Relaxed structures: Cmcm ZrSi2(010) on Fm-3m ZrO2(111)

5 cells of ZrSi2(010) on 6 of ZrO2(111), with [001] along [10-1]; the film is strained by +1.4% and −1.9% in the plane and +0.3% along its normal. The learned potential PET-MAD placed the film on the substrate, for up to three pairs of terminations. DFT then relaxed up to 6 Å on each side of the interface, with the rest of the substrate held and the rest of the film rigid, and the same atoms of each slab alone.

The interface (84 O, 40 Si and 62 Zr atoms), relaxed in r2SCAN+rVV10:
186
Lattice="3.5926 0 0 0 18.6677 0 0 0 48" pbc="T T F"
O 0.003 2.074 7.057
O 1.799 5.186 7.057
O 0.003 8.297 7.057
O 1.799 11.408 7.057
O 0.003 14.52 7.057
O 1.799 17.631 7.057
Zr 1.795 3.103 7.851
Zr 3.591 6.214 7.851
Zr 1.795 9.326 7.851
Zr 3.591 12.437 7.851
Zr 1.795 15.548 7.851
Zr 3.591 18.66 7.851
O 1.798 1.035 8.591
O 0.002 4.146 8.591
O 1.798 7.258 8.591
O 0.002 10.369 8.591
O 1.798 13.48 8.591
O 0.002 16.591 8.591
O 1.797 3.109 9.999
O 0.001 6.221 9.999
O 1.797 9.332 9.999
O 0.001 12.443 9.999
O 1.797 15.554 9.999
O 0.001 18.666 9.999
Zr 1.792 1.035 10.745
Zr 3.588 4.146 10.745
Zr 1.792 7.257 10.745
Zr 3.588 10.369 10.745
Zr 1.792 13.48 10.745
Zr 3.588 16.591 10.745
O 0.001 2.072 11.474
O 1.797 5.184 11.474
O 0.001 8.295 11.474
O 1.797 11.406 11.474
O 0.001 14.518 11.474
O 1.797 17.629 11.474
O 1.796 1.037 12.944
O 0 4.148 12.944
O 1.796 7.26 12.944
O 0 10.371 12.944
O 1.796 13.482 12.944
O 0 16.593 12.944
Zr 0 2.074 13.677
Zr 1.796 5.186 13.677
Zr 0 8.297 13.677
Zr 1.796 11.408 13.677
Zr 0 14.519 13.677
Zr 1.796 17.631 13.677
O 0 0 14.41
O 1.796 3.111 14.41
O 0 6.223 14.41
O 1.796 9.334 14.41
O 0 12.445 14.41
O 1.796 15.556 14.41
O 0 2.074 15.877
O 1.796 5.186 15.877
O 0 8.297 15.877
O 1.796 11.408 15.877
O 0 14.519 15.877
O 1.796 17.631 15.877
Zr 0 0 16.61
Zr 1.796 3.111 16.61
Zr 0 6.223 16.61
Zr 1.796 9.334 16.61
Zr 0 12.445 16.61
Zr 1.796 15.556 16.61
O 1.796 1.037 17.343
O 0 4.148 17.343
O 1.796 7.26 17.343
O 0 10.371 17.343
O 1.796 13.482 17.343
O 0 16.593 17.343
O 0 0 18.81
O 1.796 3.111 18.81
O 0 6.223 18.81
O 1.796 9.334 18.81
O 0 12.445 18.81
O 1.796 15.556 18.81
Zr 1.796 1.037 19.544
Zr 0 4.148 19.544
Zr 1.796 7.26 19.544
Zr 0 10.371 19.544
Zr 1.796 13.482 19.544
Zr 0 16.593 19.544
O 0 2.074 20.277
O 1.796 5.186 20.277
O 0 8.297 20.277
O 1.796 11.408 20.277
O 0 14.519 20.277
O 1.796 17.631 20.277
O 1.809 1.014 21.702
O 0.005 4.172 21.687
O 1.78 13.473 21.721
O 3.575 10.287 21.79
O 0.017 16.593 21.755
O 1.794 7.382 21.877
Zr 0.01 2.09 22.431
Zr 1.8 5.158 22.416
Zr 1.815 17.628 22.426
Zr 0.013 14.465 22.456
Zr 3.587 8.375 22.621
Zr 1.752 11.416 22.582
O 1.805 3.115 23.091
O 0.023 0.059 23.16
O 0.004 6.147 23.196
O 3.539 12.41 23.151
O 1.826 15.476 23.19
O 1.773 9.482 23.553
O 1.836 17.545 24.524
O 0.011 2.247 24.585
O 1.798 5.097 24.624
O 0.068 14.576 24.73
O 1.689 11.997 24.803
O 3.563 8.055 24.863
Zr 0.018 0.065 25.267
Zr 0.005 6.014 25.272
Zr 1.828 15.657 25.318
Zr 1.804 3.026 25.393
Zr 3.418 12.526 25.549
O 1.814 0.989 25.669
Zr 1.763 9.028 25.865
O 3.539 10.39 26.038
O 0.004 4.084 26.302
O 0.043 16.853 26.292
O 1.761 6.886 26.499
O 2.099 14.104 26.672
Zr 3.583 10.53 28.222
Si 1.8 1.157 28.308
Zr 0.003 3.19 28.342
Zr 3.588 6.909 28.336
Zr 3.575 14.171 28.369
Zr 0.006 17.795 28.398
Si 1.79 8.753 28.881
Si 1.789 12.317 28.94
Si 1.797 4.998 29.124
Si 1.798 16.029 29.178
Si 0.005 1.167 30.262
Si 3.59 8.657 30.486
Si 3.592 12.347 30.536
Si 0.001 4.945 30.67
Si 0.004 16.079 30.716
Zr 1.799 3.034 31.357
Zr 1.797 6.802 31.422
Zr 1.799 10.496 31.364
Zr 1.803 14.207 31.433
Zr 1.801 17.978 31.395
Si 1.799 1.171 33.519
Si 0.003 3.037 33.539
Si 1.799 4.905 33.519
Si 0.003 6.771 33.539
Si 1.799 8.638 33.519
Si 0.003 10.505 33.539
Si 1.799 12.372 33.519
Si 0.003 14.238 33.539
Si 1.799 16.105 33.519
Si 0.003 17.972 33.539
Zr 0.002 1.171 35.672
Zr 0.002 4.904 35.672
Zr 0.002 8.638 35.672
Zr 0.002 12.371 35.672
Zr 0.002 16.105 35.672
Si 1.798 3.037 36.463
Si 1.798 6.771 36.463
Si 1.798 10.504 36.463
Si 1.798 14.238 36.463
Si 1.798 17.971 36.463
Si 0.001 3.035 38.04
Si 0.001 6.768 38.04
Si 0.001 10.502 38.04
Si 0.001 14.236 38.04
Si 0.001 17.969 38.04
Zr 1.798 1.167 38.764
Zr 1.798 4.901 38.764
Zr 1.798 8.634 38.764
Zr 1.798 12.368 38.764
Zr 1.798 16.101 38.764
Si 1.8 3.039 40.934
Si 1.8 6.772 40.934
Si 1.8 10.506 40.934
Si 1.8 14.239 40.934
Si 1.8 17.973 40.934
Si 3.591 1.165 40.953
Si 3.591 4.899 40.953
Si 3.591 8.633 40.953
Si 3.591 12.366 40.953
Si 3.591 16.1 40.953

The strained slab of Cmcm ZrSi2(010) alone (40 Si and 20 Zr atoms), relaxed in r2SCAN+rVV10:
60
Lattice="3.5926 0 0 0 18.6677 0 0 0 25.6" pbc="T T F"
Zr 0.038 3.169 6.524
Zr 0.038 6.903 6.524
Zr 0.038 10.637 6.524
Zr 0.038 14.371 6.524
Zr 0.038 18.104 6.523
Si 1.835 1.303 6.903
Si 1.834 5.036 6.901
Si 1.834 8.77 6.896
Si 1.834 12.504 6.9
Si 1.834 16.238 6.903
Si 0.039 1.303 8.594
Si 0.039 5.037 8.594
Si 0.039 8.771 8.591
Si 0.039 12.505 8.593
Si 0.039 16.238 8.594
Zr 1.836 3.17 9.484
Zr 1.836 6.904 9.484
Zr 1.836 10.638 9.484
Zr 1.836 14.371 9.484
Zr 1.836 18.105 9.485
Si 1.836 1.305 11.602
Si 0.04 3.171 11.622
Si 1.836 5.038 11.602
Si 0.04 6.905 11.622
Si 1.836 8.772 11.602
Si 0.04 10.638 11.622
Si 1.836 12.505 11.602
Si 0.04 14.372 11.622
Si 1.836 16.239 11.602
Si 0.04 18.105 11.622
Zr 0.039 1.304 13.755
Zr 0.039 5.038 13.755
Zr 0.039 8.771 13.755
Zr 0.039 12.505 13.755
Zr 0.039 16.238 13.755
Si 1.836 3.171 14.546
Si 1.836 6.904 14.546
Si 1.836 10.638 14.546
Si 1.836 14.372 14.546
Si 1.836 18.105 14.546
Si 0.038 3.168 16.123
Si 0.038 6.902 16.123
Si 0.038 10.636 16.123
Si 0.038 14.369 16.123
Si 0.038 18.103 16.123
Zr 1.835 1.301 16.847
Zr 1.835 5.034 16.847
Zr 1.835 8.768 16.847
Zr 1.835 12.501 16.847
Zr 1.835 16.235 16.847
Si 0.035 1.299 19.036
Si 1.837 3.172 19.017
Si 0.035 5.033 19.036
Si 1.837 6.906 19.017
Si 0.035 8.766 19.036
Si 1.837 10.64 19.017
Si 0.035 12.5 19.036
Si 1.837 14.373 19.017
Si 0.035 16.233 19.036
Si 1.837 18.107 19.017

The interface (84 O, 40 Si and 62 Zr atoms), relaxed in r2SCAN+rVV10:
186
Lattice="3.5926 0 0 0 18.6677 0 0 0 48" pbc="T T F"
O 0.003 2.074 7.192
O 1.799 5.186 7.192
O 0.003 8.297 7.192
O 1.799 11.408 7.192
O 0.003 14.52 7.192
O 1.799 17.631 7.192
Zr 1.795 3.103 7.986
Zr 3.591 6.214 7.986
Zr 1.795 9.326 7.986
Zr 3.591 12.437 7.986
Zr 1.795 15.548 7.986
Zr 3.591 18.66 7.986
O 1.798 1.035 8.726
O 0.002 4.146 8.726
O 1.798 7.258 8.726
O 0.002 10.369 8.726
O 1.798 13.48 8.726
O 0.002 16.591 8.726
O 1.797 3.109 10.134
O 0.001 6.221 10.134
O 1.797 9.332 10.134
O 0.001 12.443 10.134
O 1.797 15.554 10.134
O 0.001 18.666 10.134
Zr 1.792 1.035 10.88
Zr 3.588 4.146 10.88
Zr 1.792 7.257 10.88
Zr 3.588 10.369 10.88
Zr 1.792 13.48 10.88
Zr 3.588 16.591 10.88
O 0.001 2.072 11.608
O 1.797 5.184 11.608
O 0.001 8.295 11.608
O 1.797 11.406 11.608
O 0.001 14.518 11.608
O 1.797 17.629 11.608
O 1.796 1.037 13.078
O 0 4.148 13.078
O 1.796 7.26 13.078
O 0 10.371 13.078
O 1.796 13.482 13.078
O 0 16.593 13.078
Zr 0 2.074 13.812
Zr 1.796 5.186 13.812
Zr 0 8.297 13.812
Zr 1.796 11.408 13.812
Zr 0 14.519 13.812
Zr 1.796 17.631 13.812
O 0 0 14.545
O 1.796 3.111 14.545
O 0 6.223 14.545
O 1.796 9.334 14.545
O 0 12.445 14.545
O 1.796 15.556 14.545
O 0 2.074 16.012
O 1.796 5.186 16.012
O 0 8.297 16.012
O 1.796 11.408 16.012
O 0 14.519 16.012
O 1.796 17.631 16.012
Zr 0 0 16.745
Zr 1.796 3.111 16.745
Zr 0 6.223 16.745
Zr 1.796 9.334 16.745
Zr 0 12.445 16.745
Zr 1.796 15.556 16.745
O 1.796 1.037 17.478
O 0 4.148 17.478
O 1.796 7.26 17.478
O 0 10.371 17.478
O 1.796 13.482 17.478
O 0 16.593 17.478
O 0 0 18.945
O 1.796 3.111 18.945
O 0 6.223 18.945
O 1.796 9.334 18.945
O 0 12.445 18.945
O 1.796 15.556 18.945
Zr 1.796 1.037 19.678
Zr 0 4.148 19.678
Zr 1.796 7.26 19.678
Zr 0 10.371 19.678
Zr 1.796 13.482 19.678
Zr 0 16.593 19.678
O 0 2.074 20.412
O 1.796 5.186 20.412
O 0 8.297 20.412
O 1.796 11.408 20.412
O 0 14.519 20.412
O 1.796 17.631 20.412
O 0 4.165 21.817
O 1.796 13.496 21.816
O 1.796 0.944 21.862
O 0 10.274 21.87
O 1.796 7.37 21.97
O 0 16.72 21.96
Zr 1.796 5.112 22.537
Zr 0 14.424 22.543
Zr 0 2.102 22.643
Zr 1.796 17.687 22.633
Zr 3.592 8.366 22.667
Zr 1.796 11.417 22.662
O 1.796 3.069 23.143
O 0 12.403 23.137
O 0 6.138 23.273
O 1.796 15.479 23.26
O 0 0.161 23.575
O 1.796 9.482 23.592
O 0 2.72 24.838
O 1.796 5.101 24.757
O 1.796 12.106 24.809
O 0 14.463 24.761
O 0 8.076 24.9
O 1.797 17.427 24.864
Zr 0 6.119 25.319
Zr 1.796 15.473 25.314
O 0 10.404 25.646
O 1.796 1.059 25.666
Zr 1.796 3.11 25.701
Zr 0 12.427 25.692
Zr 3.592 18.617 25.717
Zr 1.796 9.243 25.815
O 1.796 6.909 26.529
O 0 16.311 26.549
O 0 4.535 26.72
O 1.797 13.906 26.708
Si 1.796 7.119 28.228
Si 0 8.771 28.342
Si 1.797 10.578 28.319
Si 0.001 16.245 28.283
Si 0.001 1.098 28.413
Si 0.005 4.642 28.412
Si 1.797 13.976 28.388
Si 1.797 18.005 28.425
Si 1.797 2.854 28.521
Si 0 12.25 28.525
Zr 0.001 6.689 30.295
Zr 0 14.246 30.409
Zr 0 10.444 30.547
Zr 0 2.957 30.581
Zr 0 17.938 30.565
Si 1.797 1.111 31.343
Si 1.797 4.876 31.303
Si 1.797 8.53 31.293
Si 1.797 12.357 31.306
Si 1.797 16.067 31.314
Si 0 1.122 32.872
Si 0 4.856 32.872
Si 0 8.589 32.872
Si 0 12.323 32.872
Si 0 16.056 32.872
Zr 1.797 2.989 33.663
Zr 1.797 6.722 33.663
Zr 1.797 10.456 33.663
Zr 1.797 14.19 33.663
Zr 1.797 17.923 33.663
Si 1.797 1.122 35.797
Si 0.001 2.989 35.818
Si 1.797 4.856 35.797
Si 0.001 6.722 35.818
Si 1.797 8.589 35.797
Si 0.001 10.456 35.818
Si 1.797 12.323 35.797
Si 0.001 14.19 35.818
Si 1.797 16.057 35.797
Si 0.001 17.923 35.818
Zr 3.592 1.12 37.923
Zr 3.592 4.853 37.923
Zr 3.592 8.587 37.923
Zr 3.592 12.32 37.923
Zr 3.592 16.054 37.923
Si 1.795 2.987 38.83
Si 1.795 6.72 38.83
Si 1.795 10.454 38.83
Si 1.795 14.188 38.83
Si 1.795 17.921 38.83
Si 3.591 2.985 40.532
Si 3.591 6.719 40.532
Si 3.591 10.452 40.532
Si 3.591 14.186 40.532
Si 3.591 17.919 40.532
Zr 1.793 1.121 40.852
Zr 1.793 4.854 40.852
Zr 1.793 8.588 40.852
Zr 1.793 12.321 40.852
Zr 1.793 16.055 40.852

The strained slab of Cmcm ZrSi2(010) alone (40 Si and 20 Zr atoms), relaxed in r2SCAN+rVV10:
60
Lattice="3.5926 0 0 0 18.6677 0 0 0 25.6" pbc="T T F"
Si 0.002 1.115 6.542
Si 1.798 2.983 6.538
Si 0.002 4.849 6.542
Si 1.798 6.716 6.538
Si 0.002 8.582 6.542
Si 1.798 10.45 6.538
Si 0.002 12.316 6.542
Si 1.798 14.183 6.538
Si 0.002 16.049 6.542
Si 1.798 17.917 6.538
Zr 0.002 2.982 8.787
Zr 0.002 6.716 8.787
Zr 0.002 10.449 8.787
Zr 0.002 14.183 8.787
Zr 0.002 17.916 8.787
Si 1.798 1.115 9.453
Si 1.798 4.849 9.453
Si 1.798 8.582 9.453
Si 1.798 12.316 9.453
Si 1.798 16.05 9.453
Si 0.002 1.115 11.055
Si 0.002 4.849 11.055
Si 0.002 8.582 11.055
Si 0.002 12.316 11.055
Si 0.002 16.05 11.055
Zr 1.798 2.982 11.847
Zr 1.798 6.716 11.847
Zr 1.798 10.449 11.847
Zr 1.798 14.183 11.847
Zr 1.798 17.916 11.847
Si 1.799 1.116 13.98
Si 0.002 2.982 14.001
Si 1.799 4.849 13.98
Si 0.002 6.716 14.001
Si 1.799 8.583 13.98
Si 0.002 10.449 14.001
Si 1.799 12.316 13.98
Si 0.002 14.183 14.001
Si 1.799 16.05 13.98
Si 0.002 17.916 14.001
Zr 0.001 1.113 16.106
Zr 0.001 4.847 16.106
Zr 0.001 8.58 16.106
Zr 0.001 12.314 16.106
Zr 0.001 16.047 16.106
Si 1.797 2.98 17.013
Si 1.797 6.714 17.013
Si 1.797 10.447 17.013
Si 1.797 14.181 17.013
Si 1.797 17.915 17.013
Si 0 2.979 18.715
Si 0 6.712 18.715
Si 0 10.446 18.715
Si 0 14.18 18.715
Si 0 17.913 18.715
Zr 1.795 1.114 19.036
Zr 1.795 4.848 19.036
Zr 1.795 8.581 19.036
Zr 1.795 12.315 19.036
Zr 1.795 16.048 19.036

The interface (84 O, 40 Si and 62 Zr atoms), relaxed in r2SCAN+rVV10:
186
Lattice="3.5926 0 0 0 18.6677 0 0 0 48" pbc="T T F"
O 0.003 2.074 6.937
O 1.799 5.186 6.937
O 0.003 8.297 6.937
O 1.799 11.408 6.937
O 0.003 14.52 6.937
O 1.799 17.631 6.937
Zr 1.795 3.103 7.731
Zr 3.591 6.214 7.731
Zr 1.795 9.326 7.731
Zr 3.591 12.437 7.731
Zr 1.795 15.548 7.731
Zr 3.591 18.66 7.731
O 1.798 1.035 8.471
O 0.002 4.146 8.471
O 1.798 7.258 8.471
O 0.002 10.369 8.471
O 1.798 13.48 8.471
O 0.002 16.591 8.471
O 1.797 3.109 9.878
O 0.001 6.221 9.878
O 1.797 9.332 9.878
O 0.001 12.443 9.878
O 1.797 15.554 9.878
O 0.001 18.666 9.878
Zr 1.792 1.035 10.624
Zr 3.588 4.146 10.624
Zr 1.792 7.257 10.624
Zr 3.588 10.369 10.624
Zr 1.792 13.48 10.624
Zr 3.588 16.591 10.624
O 0.001 2.072 11.353
O 1.797 5.184 11.353
O 0.001 8.295 11.353
O 1.797 11.406 11.353
O 0.001 14.518 11.353
O 1.797 17.629 11.353
O 1.796 1.037 12.823
O 0 4.148 12.823
O 1.796 7.26 12.823
O 0 10.371 12.823
O 1.796 13.482 12.823
O 0 16.593 12.823
Zr 0 2.074 13.556
Zr 1.796 5.186 13.556
Zr 0 8.297 13.556
Zr 1.796 11.408 13.556
Zr 0 14.519 13.556
Zr 1.796 17.631 13.556
O 0 0 14.29
O 1.796 3.111 14.29
O 0 6.223 14.29
O 1.796 9.334 14.29
O 0 12.445 14.29
O 1.796 15.556 14.29
O 0 2.074 15.756
O 1.796 5.186 15.756
O 0 8.297 15.756
O 1.796 11.408 15.756
O 0 14.519 15.756
O 1.796 17.631 15.756
Zr 0 0 16.49
Zr 1.796 3.111 16.49
Zr 0 6.223 16.49
Zr 1.796 9.334 16.49
Zr 0 12.445 16.49
Zr 1.796 15.556 16.49
O 1.796 1.037 17.223
O 0 4.148 17.223
O 1.796 7.26 17.223
O 0 10.371 17.223
O 1.796 13.482 17.223
O 0 16.593 17.223
O 0 0 18.69
O 1.796 3.111 18.69
O 0 6.223 18.69
O 1.796 9.334 18.69
O 0 12.445 18.69
O 1.796 15.556 18.69
Zr 1.796 1.037 19.423
Zr 0 4.148 19.423
Zr 1.796 7.26 19.423
Zr 0 10.371 19.423
Zr 1.796 13.482 19.423
Zr 0 16.593 19.423
O 0 2.074 20.156
O 1.796 5.186 20.156
O 0 8.297 20.156
O 1.796 11.408 20.156
O 0 14.519 20.156
O 1.796 17.631 20.156
O 1.797 1.103 21.583
O 1.796 7.246 21.587
O 0 10.316 21.606
O 0 16.509 21.586
O 0 4.279 21.682
O 1.796 13.51 21.723
Zr 1.796 5.204 22.349
Zr 0 8.308 22.313
Zr 0 1.991 22.352
Zr 1.796 11.366 22.372
Zr 0 14.602 22.378
Zr 1.796 17.683 22.38
O 0 18.632 22.846
O 1.796 3.102 23.063
O 3.592 12.283 23.085
O 1.797 9.233 23.214
O 1.797 15.704 23.192
O 0 6.415 23.25
O 0 1.981 24.514
O 1.797 5.142 24.459
O 0.001 14.354 24.494
O 1.797 18.247 24.534
O 1.795 11.4 24.601
Zr 1.796 3.129 25.164
Zr 3.591 12.429 25.188
Zr 0 6.114 25.344
O 0.001 8.266 25.285
Zr 1.796 15.593 25.336
O 0 16.605 25.291
Zr 0 18.662 25.482
Zr 1.787 9.52 25.675
O 0.001 4.047 26.106
O 1.796 13.486 26.161
O 0 10.678 26.313
O 1.797 1.422 26.38
O 1.797 6.402 26.5
Si 1.798 17.047 27.81
Si 1.798 13.273 27.943
Si 1.798 1.812 28.087
Si 1.798 5.822 28.143
Si 1.799 9.367 28.431
Zr 0.002 3.844 28.761
Zr 0.002 11.307 28.835
Zr 0.002 15.123 28.962
Zr 0.002 0.041 29.08
Zr 0.003 7.576 29.103
Si 1.798 3.836 31.032
Si 0.002 13.205 31.03
Si 1.798 0.109 31.15
Si 0.002 1.994 31.053
Si 0.002 5.673 31.072
Si 0.002 9.478 31.086
Si 1.798 11.338 31.059
Si 1.798 15.05 31.096
Si 0.002 16.905 31.107
Si 1.798 7.575 31.164
Zr 1.798 1.983 33.259
Zr 1.798 5.717 33.259
Zr 1.798 9.45 33.259
Zr 1.798 13.184 33.259
Zr 1.798 16.917 33.259
Si 0.002 0.116 34.05
Si 0.002 3.85 34.05
Si 0.002 7.583 34.05
Si 0.002 11.317 34.05
Si 0.002 15.051 34.05
Si 1.798 0.116 35.608
Si 1.798 3.85 35.608
Si 1.798 7.583 35.608
Si 1.798 11.317 35.608
Si 1.798 15.051 35.608
Zr 0.002 1.983 36.399
Zr 0.002 5.717 36.399
Zr 0.002 9.45 36.399
Zr 0.002 13.184 36.399
Zr 0.002 16.918 36.399
Si 0 0.117 38.533
Si 0 3.851 38.533
Si 0 7.584 38.533
Si 0 11.318 38.533
Si 0 15.052 38.533
Si 1.798 1.984 38.566
Si 1.798 5.718 38.566
Si 1.798 9.451 38.566
Si 1.798 13.185 38.566
Si 1.798 16.918 38.566
Zr 1.795 0.115 40.663
Zr 1.795 3.848 40.663
Zr 1.795 7.582 40.663
Zr 1.795 11.315 40.663
Zr 1.795 15.049 40.663
Si 3.591 1.981 41.261
Si 3.591 5.714 41.261
Si 3.591 9.448 41.261
Si 3.591 13.181 41.261
Si 3.591 16.915 41.261

The strained slab of Cmcm ZrSi2(010) alone (40 Si and 20 Zr atoms), relaxed in r2SCAN+rVV10:
60
Lattice="3.5926 0 0 0 18.6677 0 0 0 25.92" pbc="T T F"
Si 1.81 2.128 6.552
Si 1.81 5.862 6.552
Si 1.81 9.596 6.552
Si 1.81 13.329 6.552
Si 1.81 17.063 6.552
Zr 0.015 0.262 7.118
Zr 0.015 3.995 7.118
Zr 0.015 7.729 7.118
Zr 0.015 11.462 7.118
Zr 0.015 15.196 7.118
Si 0.013 2.129 9.233
Si 0.013 5.862 9.233
Si 0.013 9.596 9.233
Si 0.013 13.329 9.233
Si 0.013 17.063 9.233
Si 1.81 0.261 9.259
Si 1.81 3.995 9.259
Si 1.81 7.729 9.259
Si 1.81 11.462 9.259
Si 1.81 15.196 9.259
Zr 1.809 2.128 11.39
Zr 1.809 5.861 11.39
Zr 1.809 9.595 11.39
Zr 1.809 13.329 11.39
Zr 1.809 17.062 11.39
Si 0.012 0.261 12.181
Si 0.012 3.994 12.181
Si 0.012 7.728 12.181
Si 0.012 11.462 12.181
Si 0.012 15.195 12.181
Si 1.808 0.261 13.739
Si 1.808 3.995 13.739
Si 1.808 7.728 13.739
Si 1.808 11.462 13.739
Si 1.808 15.195 13.739
Zr 0.012 2.128 14.53
Zr 0.012 5.862 14.53
Zr 0.012 9.595 14.53
Zr 0.012 13.329 14.53
Zr 0.012 17.062 14.53
Si 0.011 0.262 16.664
Si 1.808 2.129 16.697
Si 0.011 3.995 16.664
Si 1.808 5.862 16.697
Si 0.011 7.729 16.664
Si 1.808 9.596 16.697
Si 0.011 11.463 16.664
Si 1.808 13.329 16.697
Si 0.011 15.196 16.664
Si 1.808 17.063 16.697
Zr 1.805 0.259 18.794
Zr 1.805 3.993 18.794
Zr 1.805 7.726 18.794
Zr 1.805 11.46 18.794
Zr 1.805 15.193 18.794
Si 0.009 2.125 19.392
Si 0.009 5.859 19.392
Si 0.009 9.592 19.392
Si 0.009 13.326 19.392
Si 0.009 17.059 19.392
